Relaxed surfaces of Zn8TeSe7 (F-43m)

Miller indices refer to the conventional cell with roughly a = 11.6 Å. A slab's termination, or an adsorbate's site, needn't be the most stable one. Unless it was free, the lattice is the bulk crystal's, which may come from another functional.

A (110) slab (14 Se, 2 Te and 16 Zn atoms), relaxed in r2SCAN with the first 16 atoms held:
32
Lattice="8.0969 0 0 0 11.4507 0 0 0 20.4128" pbc="T T F"
Zn 4.048 4.237 9.074
Zn 0 4.298 9.149
Se 2.02 2.863 9.158
Se 6.076 2.863 9.158
Se 2.028 8.588 9.15
Se 6.069 8.588 9.15
Zn 0 9.963 9.234
Zn 4.048 10.023 9.16
Se 0 0.005 11.178
Se 4.048 0 11.178
Zn 2.03 1.427 11.178
Zn 6.067 1.427 11.178
Se 0 5.72 11.178
Te 4.048 5.725 11.178
Zn 1.944 7.213 11.178
Zn 6.153 7.213 11.178
Te 0 11.206 6.849
Se 4.048 5.589 7.016
Se 0 5.59 7.076
Se 4.048 11.304 7.082
Zn 2.059 1.015 7.632
Zn 6.038 1.015 7.632
Zn 2.033 6.697 7.659
Zn 6.063 6.697 7.659
Zn 0 3.835 12.684
Zn 0 9.627 12.723
Zn 4.048 9.576 12.685
Zn 4.048 3.719 12.782
Se 1.985 2.651 13.3
Se 6.112 2.651 13.3
Se 2.009 8.488 13.281
Se 6.088 8.488 13.281

A (110) slab (14 Se, 2 Te and 16 Zn atoms), relaxed in r2SCAN with the first 16 atoms held:
32
Lattice="8.0969 0 0 0 11.4507 0 0 0 20.4128" pbc="T T F"
Te 0 11.206 5.599
Se 0 5.59 5.826
Se 4.048 5.589 5.766
Se 4.048 11.304 5.832
Zn 2.059 1.015 6.382
Zn 6.038 1.015 6.382
Zn 2.033 6.697 6.409
Zn 6.063 6.697 6.409
Zn 4.048 4.237 7.824
Se 2.02 2.863 7.908
Se 6.076 2.863 7.908
Zn 0 4.298 7.899
Se 2.028 8.588 7.9
Se 6.069 8.588 7.9
Zn 4.048 10.023 7.91
Zn 0 9.963 7.984
Se 0 0.045 9.883
Se 4.048 0.03 9.901
Se 0 5.737 9.939
Zn 2.03 1.472 9.987
Zn 6.066 1.472 9.987
Te 4.048 5.717 10.001
Zn 1.947 7.274 10.029
Zn 6.15 7.274 10.029
Zn 0 3.87 11.457
Zn 4.048 9.649 11.45
Zn 0 9.715 11.477
Zn 4.048 3.716 11.594
Se 1.973 2.664 12.106
Se 6.124 2.664 12.106
Se 2.004 8.58 12.085
Se 6.093 8.58 12.085

A (110) slab with H added as an adsorbate (1 H, 14 Se, 2 Te and 16 Zn atoms, net moment 1 μB), relaxed in r2SCAN with the first 16 atoms held:
33
Lattice="8.0969 0 0 0 11.4507 0 0 0 20.4128" pbc="T T F"
Se 1.985 2.651 5.862
Se 6.112 2.651 5.862
Se 2.009 8.488 5.882
Se 6.088 8.488 5.882
Zn 4.048 3.719 6.381
Zn 0 9.627 6.44
Zn 0 3.835 6.479
Zn 4.048 9.576 6.478
Se 0 0.005 7.984
Se 4.048 0 7.984
Zn 2.03 1.427 7.984
Zn 6.067 1.427 7.984
Se 0 5.72 7.984
Te 4.048 5.725 7.984
Zn 1.944 7.213 7.984
Zn 6.153 7.213 7.984
Se 6.086 2.836 9.997
Se 2.019 2.855 10.015
Se 2.027 8.649 10.003
Se 6.091 8.627 9.998
Zn 8.076 4.318 10.084
Zn 4.082 10.086 10.059
Zn 8.086 10.086 10.06
Zn 4.071 4.255 10.187
Zn 2.041 6.757 11.491
Zn 6.075 6.75 11.505
Zn 2.138 1.047 11.573
Zn 5.997 1.327 11.888
Se 0.012 5.647 12.115
Se 4.12 11.332 12.135
Se 4.056 5.655 12.181
Te 0.099 11.222 12.451
H 6.841 1.898 13.123

A (110) slab with H added as an adsorbate (1 H, 14 Se, 2 Te and 16 Zn atoms, net moment 1 μB), relaxed in r2SCAN with the first 16 atoms held:
33
Lattice="8.0969 0 0 0 11.4507 0 0 0 20.4128" pbc="T T F"
Te 0 11.206 5.599
Se 0 5.59 5.826
Se 4.048 5.589 5.766
Se 4.048 11.304 5.832
Zn 2.059 1.015 6.382
Zn 6.038 1.015 6.382
Zn 2.033 6.697 6.409
Zn 6.063 6.697 6.409
Zn 4.048 4.237 7.824
Se 2.02 2.863 7.908
Se 6.076 2.863 7.908
Zn 0 4.298 7.899
Se 2.028 8.588 7.9
Se 6.069 8.588 7.9
Zn 4.048 10.023 7.91
Zn 0 9.963 7.984
Se 0.014 0.043 9.887
Se 4.065 0.043 9.905
Se 8.083 5.722 9.92
Zn 2.033 1.478 9.959
Zn 6.101 1.491 9.986
Te 4.036 5.695 10.019
Zn 1.92 7.258 10.027
Zn 6.146 7.258 10.021
Zn 4.046 9.646 11.441
Zn 0.001 9.705 11.477
Zn 4.124 3.686 11.613
Zn 8.088 4.079 11.728
Se 2.074 2.582 12.141
Se 6.197 2.652 12.111
Se 2.006 8.572 12.077
Se 6.09 8.573 12.072
H 0.963 4.655 12.886

A (110) slab with H added as an adsorbate (1 H, 14 Se, 2 Te and 16 Zn atoms), relaxed in r2SCAN with the first 16 atoms held:
33
Lattice="8.0969 0 0 0 11.4507 0 0 0 20.4128" pbc="T T F"
Te 0 11.206 5.599
Se 0 5.59 5.826
Se 4.048 5.589 5.766
Se 4.048 11.304 5.832
Zn 2.059 1.015 6.382
Zn 6.038 1.015 6.382
Zn 2.033 6.697 6.409
Zn 6.063 6.697 6.409
Zn 4.048 4.237 7.824
Se 2.02 2.863 7.908
Se 6.076 2.863 7.908
Zn 0 4.298 7.899
Se 2.028 8.588 7.9
Se 6.069 8.588 7.9
Zn 4.048 10.023 7.91
Zn 0 9.963 7.984
Se 0.004 0.082 9.85
Zn 6.181 7.18 9.926
Se 4.04 11.427 9.942
Zn 2.084 1.472 9.963
Zn 6.006 1.469 9.985
Se 0.04 5.706 9.955
Te 4.036 5.719 10.033
Zn 1.958 7.336 10.056
Zn 0.005 3.81 11.446
Zn 0.156 9.74 11.373
Zn 4.05 3.691 11.607
Se 6.028 8.865 11.812
Se 1.985 2.619 12.111
Se 6.12 2.633 12.12
Zn 3.745 10.133 12.058
Se 1.931 8.523 12.2
H 6.29 7.969 12.944

A (110) slab with H added as an adsorbate (1 H, 14 Se, 2 Te and 16 Zn atoms, net moment 1 μB), relaxed in r2SCAN with the first 16 atoms held:
33
Lattice="8.0969 0 0 0 11.4507 0 0 0 20.4128" pbc="T T F"
Se 1.985 2.651 5.862
Se 6.112 2.651 5.862
Se 2.009 8.488 5.882
Se 6.088 8.488 5.882
Zn 4.048 3.719 6.381
Zn 0 9.627 6.44
Zn 0 3.835 6.479
Zn 4.048 9.576 6.478
Se 0 0.005 7.984
Se 4.048 0 7.984
Zn 2.03 1.427 7.984
Zn 6.067 1.427 7.984
Se 0 5.72 7.984
Te 4.048 5.725 7.984
Zn 1.944 7.213 7.984
Zn 6.153 7.213 7.984
Se 1.999 2.798 10.045
Se 6.08 2.892 9.985
Se 2.002 8.621 10.014
Se 6.12 8.629 10.008
Zn 4.059 9.959 9.952
Zn 0.059 4.315 10.057
Zn 0.034 10.154 10.123
Zn 3.974 4.247 10.192
Zn 2.029 6.727 11.507
Zn 6.065 6.728 11.485
Zn 6.176 1.115 11.551
Se 3.958 0.146 11.835
Se 8.094 5.624 12.11
Se 4.049 5.648 12.192
Zn 1.763 1.806 12.383
Te 8.081 11.254 12.5
H 4.285 10.705 12.953

A (110) slab (14 Se, 2 Te and 16 Zn atoms), relaxed in r2SCAN with the first 16 atoms held:
32
Lattice="8.0969 0 0 0 11.4507 0 0 0 20.4128" pbc="T T F"
Se 1.985 2.651 5.862
Se 6.112 2.651 5.862
Se 2.009 8.488 5.882
Se 6.088 8.488 5.882
Zn 4.048 3.719 6.381
Zn 0 9.627 6.44
Zn 0 3.835 6.479
Zn 4.048 9.576 6.478
Se 0 0.005 7.984
Se 4.048 0 7.984
Zn 2.03 1.427 7.984
Zn 6.067 1.427 7.984
Se 0 5.72 7.984
Te 4.048 5.725 7.984
Zn 1.944 7.213 7.984
Zn 6.153 7.213 7.984
Se 2.015 2.871 10
Se 6.081 2.87 10.002
Se 2.014 8.635 9.994
Se 6.084 8.634 9.994
Zn 8.096 4.336 10.084
Zn 0.001 10.085 10.1
Zn 4.049 10.069 10.065
Zn 4.049 4.277 10.199
Zn 2.033 6.767 11.504
Zn 6.065 6.767 11.506
Zn 2.063 1.069 11.565
Zn 6.032 1.068 11.568
Se 0.001 5.656 12.119
Se 4.047 11.347 12.131
Se 4.049 5.669 12.195
Te 0 11.301 12.435

A (110) slab with O added as an adsorbate (1 O, 14 Se, 2 Te and 16 Zn atoms), relaxed in r2SCAN with the first 16 atoms held:
33
Lattice="8.0969 0 0 0 11.4507 0 0 0 20.4128" pbc="T T F"
Se 1.985 2.651 5.862
Se 6.112 2.651 5.862
Se 2.009 8.488 5.882
Se 6.088 8.488 5.882
Zn 4.048 3.719 6.381
Zn 0 9.627 6.44
Zn 0 3.835 6.479
Zn 4.048 9.576 6.478
Se 0 0.005 7.984
Se 4.048 0 7.984
Zn 2.03 1.427 7.984
Zn 6.067 1.427 7.984
Se 0 5.72 7.984
Te 4.048 5.725 7.984
Zn 1.944 7.213 7.984
Zn 6.153 7.213 7.984
Se 2.026 2.909 9.947
Se 6.072 2.813 10.049
Se 1.97 8.619 9.984
Se 6.069 8.653 10.008
Zn 3.989 10.039 10.029
Zn 8.088 4.326 10.105
Zn 8.095 10.139 10.112
Zn 4.072 4.281 10.189
Zn 5.825 0.951 11.538
Zn 2.01 6.754 11.502
Zn 6.047 6.766 11.496
Zn 2.201 1.37 11.732
Se 8.072 5.654 12.127
Se 3.866 11.231 12.133
Se 4.033 5.665 12.188
Te 7.788 11.13 12.565
O 0.751 1.27 12.882

A (110) slab with O added as an adsorbate (1 O, 14 Se, 2 Te and 16 Zn atoms), relaxed in r2SCAN with the first 16 atoms held:
33
Lattice="8.0969 0 0 0 11.4507 0 0 0 20.4128" pbc="T T F"
Te 0 11.206 5.599
Se 0 5.59 5.826
Se 4.048 5.589 5.766
Se 4.048 11.304 5.832
Zn 2.059 1.015 6.382
Zn 6.038 1.015 6.382
Zn 2.033 6.697 6.409
Zn 6.063 6.697 6.409
Zn 4.048 4.237 7.824
Se 2.02 2.863 7.908
Se 6.076 2.863 7.908
Zn 0 4.298 7.899
Se 2.028 8.588 7.9
Se 6.069 8.588 7.9
Zn 4.048 10.023 7.91
Zn 0 9.963 7.984
Se 0.02 0.087 9.852
Se 8.033 5.694 9.94
Zn 1.891 7.17 9.927
Se 4.071 11.428 9.937
Zn 2.081 1.465 9.998
Zn 6.053 1.468 9.983
Te 4.034 5.744 10.044
Zn 6.134 7.32 10.058
O 1.501 8.587 11.171
Zn 8.057 9.732 11.373
Zn 8.085 3.833 11.462
Zn 4.039 3.723 11.618
Zn 4.236 9.828 11.752
Se 6.104 2.643 12.113
Se 1.971 2.654 12.115
Se 6.206 8.552 12.161
Se 2.292 8.981 12.81

A (110) slab with O added as an adsorbate (1 O, 14 Se, 2 Te and 16 Zn atoms), relaxed in r2SCAN with the first 16 atoms held:
33
Lattice="8.0969 0 0 0 11.4507 0 0 0 20.4128" pbc="T T F"
Te 0 11.206 5.599
Se 0 5.59 5.826
Se 4.048 5.589 5.766
Se 4.048 11.304 5.832
Zn 2.059 1.015 6.382
Zn 6.038 1.015 6.382
Zn 2.033 6.697 6.409
Zn 6.063 6.697 6.409
Zn 4.048 4.237 7.824
Se 2.02 2.863 7.908
Se 6.076 2.863 7.908
Zn 0 4.298 7.899
Se 2.028 8.588 7.9
Se 6.069 8.588 7.9
Zn 4.048 10.023 7.91
Zn 0 9.963 7.984
Se 0.071 0.035 9.875
Se 4.099 0.033 9.909
Se 8.038 5.818 9.853
Zn 6.151 1.446 9.956
Zn 2.092 1.507 9.984
Zn 1.935 7.262 10.046
Zn 6.068 7.285 10.013
Te 4.019 5.642 10.059
Zn 4.054 9.643 11.449
Zn 0.009 9.7 11.467
Zn 4.329 3.586 11.57
Zn 7.942 4.176 11.559
Se 6.355 2.548 12.12
Se 2.015 8.577 12.09
Se 6.097 8.576 12.079
Se 2.337 2.475 12.234
O 1.494 4.038 12.411

A (110) slab with O added as an adsorbate (1 O, 14 Se, 2 Te and 16 Zn atoms), relaxed in r2SCAN with the first 16 atoms held:
33
Lattice="8.0969 0 0 0 11.4507 0 0 0 20.4128" pbc="T T F"
Se 1.985 2.651 5.862
Se 6.112 2.651 5.862
Se 2.009 8.488 5.882
Se 6.088 8.488 5.882
Zn 4.048 3.719 6.381
Zn 0 9.627 6.44
Zn 0 3.835 6.479
Zn 4.048 9.576 6.478
Se 0 0.005 7.984
Se 4.048 0 7.984
Zn 2.03 1.427 7.984
Zn 6.067 1.427 7.984
Se 0 5.72 7.984
Te 4.048 5.725 7.984
Zn 1.944 7.213 7.984
Zn 6.153 7.213 7.984
Se 1.97 8.705 9.915
Se 2.082 2.857 9.992
Se 6.128 2.874 10.004
Se 6.083 8.573 10.038
Zn 0.082 4.308 10.052
Zn 4.046 10.053 10.087
Zn 8.048 10.108 10.091
Zn 4.101 4.306 10.201
Zn 6.331 6.661 11.472
Zn 2.085 1.056 11.563
Zn 6.044 1.064 11.562
Zn 1.876 7.054 11.613
Se 0.195 5.529 12.143
Se 4.069 11.34 12.14
Se 4.46 5.459 12.345
Te 0.013 11.303 12.434
O 3.498 6.951 12.507

A (110) slab with S added as an adsorbate (1 S, 14 Se, 2 Te and 16 Zn atoms), relaxed in r2SCAN with the first 16 atoms held:
33
Lattice="8.0969 0 0 0 11.4507 0 0 0 20.4128" pbc="T T F"
Se 1.985 2.651 5.862
Se 6.112 2.651 5.862
Se 2.009 8.488 5.882
Se 6.088 8.488 5.882
Zn 4.048 3.719 6.381
Zn 0 9.627 6.44
Zn 0 3.835 6.479
Zn 4.048 9.576 6.478
Se 0 0.005 7.984
Se 4.048 0 7.984
Zn 2.03 1.427 7.984
Zn 6.067 1.427 7.984
Se 0 5.72 7.984
Te 4.048 5.725 7.984
Zn 1.944 7.213 7.984
Zn 6.153 7.213 7.984
Se 6.093 2.789 10.034
Se 2.011 2.886 9.966
Se 2.011 8.64 10.002
Se 6.039 8.643 9.993
Zn 0.003 10.066 10.018
Zn 8.077 4.316 10.087
Zn 4.012 10.137 10.103
Zn 4.081 4.248 10.185
Zn 2.018 6.753 11.498
Zn 6.05 6.774 11.504
Zn 5.998 1.033 11.707
Zn 2.099 1.427 11.859
Se 8.079 5.651 12.112
Se 4.038 5.651 12.178
S 7.517 10.746 12.16
Se 3.909 11.392 12.185
Te 0.076 1.319 13.446

A (110) slab with S added as an adsorbate (1 S, 14 Se, 2 Te and 16 Zn atoms), relaxed in r2SCAN with the first 16 atoms held:
33
Lattice="8.0969 0 0 0 11.4507 0 0 0 20.4128" pbc="T T F"
Se 1.985 2.651 5.862
Se 6.112 2.651 5.862
Se 2.009 8.488 5.882
Se 6.088 8.488 5.882
Zn 4.048 3.719 6.381
Zn 0 9.627 6.44
Zn 0 3.835 6.479
Zn 4.048 9.576 6.478
Se 0 0.005 7.984
Se 4.048 0 7.984
Zn 2.03 1.427 7.984
Zn 6.067 1.427 7.984
Se 0 5.72 7.984
Te 4.048 5.725 7.984
Zn 1.944 7.213 7.984
Zn 6.153 7.213 7.984
Se 2.015 2.89 9.95
Se 1.984 8.616 9.989
Se 6.054 8.666 10.014
Se 6.076 2.793 10.055
Zn 8.094 4.314 10.106
Zn 0.016 10.113 10.059
Zn 3.975 10.085 10.062
Zn 4.065 4.259 10.185
Zn 2.009 6.74 11.5
Zn 6.045 6.767 11.495
Zn 5.788 0.946 11.564
Zn 2.072 1.447 11.857
Se 8.069 5.653 12.123
Se 3.78 11.303 12.149
Se 4.034 5.655 12.179
Te 7.676 10.944 12.544
S 0.43 1.627 13.33

A (110) slab with S added as an adsorbate (1 S, 14 Se, 2 Te and 16 Zn atoms), relaxed in r2SCAN with the first 16 atoms held:
33
Lattice="8.0969 0 0 0 11.4507 0 0 0 20.4128" pbc="T T F"
Se 1.985 2.651 5.862
Se 6.112 2.651 5.862
Se 2.009 8.488 5.882
Se 6.088 8.488 5.882
Zn 4.048 3.719 6.381
Zn 0 9.627 6.44
Zn 0 3.835 6.479
Zn 4.048 9.576 6.478
Se 0 0.005 7.984
Se 4.048 0 7.984
Zn 2.03 1.427 7.984
Zn 6.067 1.427 7.984
Se 0 5.72 7.984
Te 4.048 5.725 7.984
Zn 1.944 7.213 7.984
Zn 6.153 7.213 7.984
Se 2.022 2.825 10.011
Se 6.069 2.892 9.971
Se 1.984 8.633 9.993
Se 6.1 8.635 9.984
Zn 4.054 10.056 10.002
Zn 0.016 4.323 10.069
Zn 8.085 10.144 10.126
Zn 4.024 4.274 10.193
Zn 2.019 6.761 11.501
Zn 6.056 6.764 11.494
Zn 2.051 1.23 11.836
Zn 6.02 1.433 11.863
Se 8.087 5.639 12.108
Se 4.039 5.667 12.189
Se 3.718 10.626 12.341
Te 8 11.391 12.448
S 4.063 1.314 13.053

A (110) slab with S added as an adsorbate (1 S, 14 Se, 2 Te and 16 Zn atoms), relaxed in r2SCAN with the first 16 atoms held:
33
Lattice="8.0969 0 0 0 11.4507 0 0 0 20.4128" pbc="T T F"
Te 0 11.206 5.599
Se 0 5.59 5.826
Se 4.048 5.589 5.766
Se 4.048 11.304 5.832
Zn 2.059 1.015 6.382
Zn 6.038 1.015 6.382
Zn 2.033 6.697 6.409
Zn 6.063 6.697 6.409
Zn 4.048 4.237 7.824
Se 2.02 2.863 7.908
Se 6.076 2.863 7.908
Zn 0 4.298 7.899
Se 2.028 8.588 7.9
Se 6.069 8.588 7.9
Zn 4.048 10.023 7.91
Zn 0 9.963 7.984
Se 3.992 0.034 9.904
Se 8.087 0.046 9.882
Zn 6.045 1.447 9.91
Se 0.016 5.771 9.895
Zn 1.979 1.538 10.021
Te 4.069 5.653 10.023
Zn 1.984 7.261 10.014
Zn 6.149 7.263 10.032
Zn 4.036 9.642 11.445
Zn 8.087 9.704 11.47
Zn 3.931 3.723 11.722
Zn 0.028 4.237 11.75
Se 1.801 2.707 12.146
Se 1.996 8.565 12.073
Se 6.08 8.577 12.081
Se 5.644 2.075 12.246
S 6.265 4.117 13.028

A (110) slab with S added as an adsorbate (1 S, 14 Se, 2 Te and 16 Zn atoms), relaxed in r2SCAN with the first 16 atoms held:
33
Lattice="8.0969 0 0 0 11.4507 0 0 0 20.4128" pbc="T T F"
Se 1.985 2.651 5.862
Se 6.112 2.651 5.862
Se 2.009 8.488 5.882
Se 6.088 8.488 5.882
Zn 4.048 3.719 6.381
Zn 0 9.627 6.44
Zn 0 3.835 6.479
Zn 4.048 9.576 6.478
Se 0 0.005 7.984
Se 4.048 0 7.984
Zn 2.03 1.427 7.984
Zn 6.067 1.427 7.984
Se 0 5.72 7.984
Te 4.048 5.725 7.984
Zn 1.944 7.213 7.984
Zn 6.153 7.213 7.984
Se 1.983 2.865 9.963
Se 6.124 2.858 9.963
Se 2.01 8.676 9.957
Se 6.092 8.675 9.957
Zn 0.002 4.383 10.098
Zn 0.004 10.136 10.089
Zn 4.052 10.104 10.071
Zn 4.057 4.224 10.184
Zn 2.068 1.116 11.579
Zn 6.038 1.109 11.583
Zn 1.943 7.058 11.716
Zn 6.148 7.051 11.715
Se 4.051 11.376 12.136
Se 0.001 5.727 12.153
S 4.104 4.579 12.431
Te 0.006 11.319 12.441
Se 4.048 6.76 12.938

A (110) slab (21 Se, 3 Te and 24 Zn atoms), relaxed in r2SCAN with the first 16 atoms held:
48
Lattice="8.1441 0 0 0 11.5175 0 0 0 24.5182" pbc="T T F"
Zn 4.072 4.264 11.202
Se 2.032 2.879 11.284
Se 6.112 2.879 11.284
Zn 0 4.323 11.274
Se 2.04 8.638 11.276
Se 6.104 8.638 11.276
Zn 4.072 10.082 11.286
Zn 0 10.023 11.358
Se 0 0.006 13.316
Se 4.072 0 13.316
Zn 2.042 1.435 13.316
Zn 6.102 1.435 13.316
Se 0 5.753 13.316
Te 4.072 5.759 13.316
Zn 1.958 7.254 13.316
Zn 6.186 7.254 13.316
Se 2.051 2.877 7.143
Se 6.093 2.877 7.143
Se 2.086 8.457 7.129
Se 6.058 8.457 7.129
Zn 0 9.502 7.639
Zn 4.072 3.999 7.729
Zn 0 3.944 7.78
Zn 4.072 9.65 7.776
Te 0 0.009 9.209
Zn 2.112 1.541 9.184
Zn 6.032 1.541 9.184
Zn 2.037 7.218 9.226
Zn 6.107 7.218 9.226
Se 4.072 0.025 9.279
Se 0 5.801 9.315
Se 4.072 5.805 9.294
Se 2.026 2.895 15.31
Se 6.118 2.895 15.31
Se 2.022 8.701 15.297
Se 6.122 8.701 15.297
Zn 0 4.347 15.383
Zn 0 10.139 15.415
Zn 4.072 10.108 15.368
Zn 4.072 4.287 15.498
Zn 2.044 6.805 16.787
Zn 6.1 6.805 16.787
Zn 2.077 1.071 16.86
Zn 6.067 1.071 16.86
Se 0 5.704 17.4
Se 4.072 11.423 17.417
Se 4.072 5.717 17.476
Te 0 11.386 17.734

A (110) slab (21 Se, 3 Te and 24 Zn atoms), relaxed in r2SCAN:
48
Lattice="8.1441 0 0 0 11.5175 0 0 0 26.4846" pbc="T T F"
Se 2.043 2.923 7.106
Se 6.101 2.923 7.106
Zn 4.072 3.938 7.705
Zn 0 3.902 7.753
Te 0 11.353 8.817
Se 4.072 0.018 9.067
Zn 2.073 1.377 9.078
Zn 6.071 1.377 9.078
Se 4.072 5.856 9.213
Se 0 5.843 9.265
Zn 2.04 6.994 9.814
Zn 6.104 6.994 9.814
Zn 0 10.305 11.136
Zn 4.072 10.361 11.128
Se 2.008 2.887 11.172
Se 6.136 2.887 11.172
Zn 4.072 4.192 11.205
Zn 0 4.293 11.319
Se 2.042 8.833 11.277
Se 6.102 8.833 11.277
Se 0 0.094 13.242
Se 4.072 0.117 13.242
Zn 2.032 1.529 13.242
Zn 6.112 1.529 13.242
Te 4.072 5.823 13.242
Se 0 5.86 13.242
Zn 1.963 7.382 13.242
Zn 6.181 7.382 13.242
Zn 0 4.293 15.166
Se 2.042 8.833 15.208
Se 6.102 8.833 15.208
Se 2.008 2.887 15.312
Se 6.136 2.887 15.312
Zn 4.072 4.192 15.28
Zn 0 10.305 15.349
Zn 4.072 10.361 15.356
Zn 2.04 6.994 16.671
Zn 6.104 6.994 16.671
Se 0 5.843 17.22
Se 4.072 5.856 17.272
Se 4.072 0.018 17.417
Zn 2.073 1.377 17.407
Zn 6.071 1.377 17.407
Te 0 11.353 17.668
Zn 0 3.902 18.732
Zn 4.072 3.938 18.78
Se 2.043 2.923 19.379
Se 6.101 2.923 19.379

A (100) slab (14 Se, 2 Te and 16 Zn atoms), relaxed in r2SCAN with the first 12 atoms held:
32
Lattice="8.1441 0 0 0 8.1441 0 0 0 25.8371" pbc="T T F"
Se 0 4.072 11.447
Te 0 0 11.453
Se 4.072 0 11.459
Se 4.072 4.072 11.453
Zn 4.072 2.042 12.889
Zn 0 2.114 12.948
Zn 0 6.03 12.948
Zn 4.072 6.102 12.889
Se 2.04 2.032 14.333
Se 6.104 2.032 14.333
Se 2.04 6.112 14.333
Se 6.104 6.112 14.333
Zn 4.072 2.115 8.37
Zn 0 6.116 8.471
Se 2.251 6.076 8.542
Se 5.893 6.076 8.542
Se 1.841 2.058 8.551
Se 6.303 2.058 8.551
Zn 2.135 8.138 9.944
Zn 6.009 8.138 9.944
Zn 2.041 4.072 10.032
Zn 6.103 4.072 10.032
Zn 2.023 8.14 15.732
Zn 6.121 8.14 15.732
Zn 2.034 4.076 15.755
Zn 6.11 4.076 15.755
Se 4.072 0.262 17.129
Se 0 4.296 17.168
Se 0 7.953 17.184
Zn 0 2.054 17.293
Te 4.072 3.782 17.476
Zn 4.072 6.195 17.469

A (110) slab (35 Se, 5 Te and 40 Zn atoms), relaxed in r2SCAN with the first 32 atoms held:
80
Lattice="8.1441 0 0 0 11.5175 0 0 0 32.6623" pbc="T T F"
Se 0 0.006 13.316
Se 4.072 0 13.316
Zn 2.042 1.435 13.316
Zn 6.102 1.435 13.316
Se 0 5.753 13.316
Te 4.072 5.759 13.316
Zn 1.958 7.254 13.316
Zn 6.186 7.254 13.316
Se 2.032 2.879 15.348
Se 6.112 2.879 15.348
Zn 0 10.023 15.274
Zn 4.072 10.082 15.346
Zn 0 4.323 15.358
Zn 4.072 4.264 15.43
Se 2.04 8.638 15.356
Se 6.104 8.638 15.356
Te 0 0 17.388
Zn 2.114 1.495 17.388
Zn 6.03 1.495 17.388
Se 0 5.759 17.388
Se 4.072 5.765 17.388
Zn 2.03 7.194 17.388
Zn 6.114 7.194 17.388
Se 4.072 11.512 17.388
Zn 4.072 4.264 19.346
Se 2.032 2.879 19.428
Se 6.112 2.879 19.428
Zn 0 4.323 19.418
Se 2.04 8.638 19.42
Se 6.104 8.638 19.42
Zn 4.072 10.082 19.43
Zn 0 10.023 19.502
Se 2.053 2.897 7.153
Se 6.091 2.897 7.153
Se 2.09 8.409 7.161
Se 6.054 8.409 7.161
Zn 0 9.446 7.651
Zn 0 3.949 7.816
Zn 4.072 4.014 7.756
Zn 4.072 9.613 7.802
Zn 2.118 1.516 9.16
Zn 6.026 1.516 9.16
Te 0 11.513 9.166
Se 4.072 0 9.289
Zn 2.038 7.193 9.275
Zn 6.106 7.193 9.275
Se 0 5.779 9.38
Se 4.072 5.782 9.357
Se 2.026 2.835 11.279
Se 6.118 2.835 11.279
Zn 4.072 4.208 11.259
Zn 0 4.285 11.347
Se 2.03 8.657 11.301
Se 6.114 8.657 11.301
Zn 0 10.068 11.346
Zn 4.072 10.079 11.332
Zn 2.033 1.411 21.402
Zn 6.111 1.411 21.402
Se 0 5.74 21.434
Zn 1.953 7.242 21.412
Zn 6.191 7.242 21.412
Se 4.072 11.511 21.426
Te 4.072 5.731 21.486
Se 0 11.494 21.504
Se 2.024 2.864 23.422
Se 6.12 2.864 23.422
Se 2.024 8.676 23.417
Se 6.12 8.676 23.417
Zn 0 4.315 23.504
Zn 4.072 10.087 23.481
Zn 0 10.097 23.594
Zn 4.072 4.24 23.657
Zn 2.052 6.779 24.904
Zn 6.092 6.779 24.904
Zn 2.07 1.049 24.982
Zn 6.074 1.049 24.982
Se 0 5.685 25.51
Se 4.072 11.404 25.527
Se 4.072 5.692 25.617
Te 0 11.375 25.89
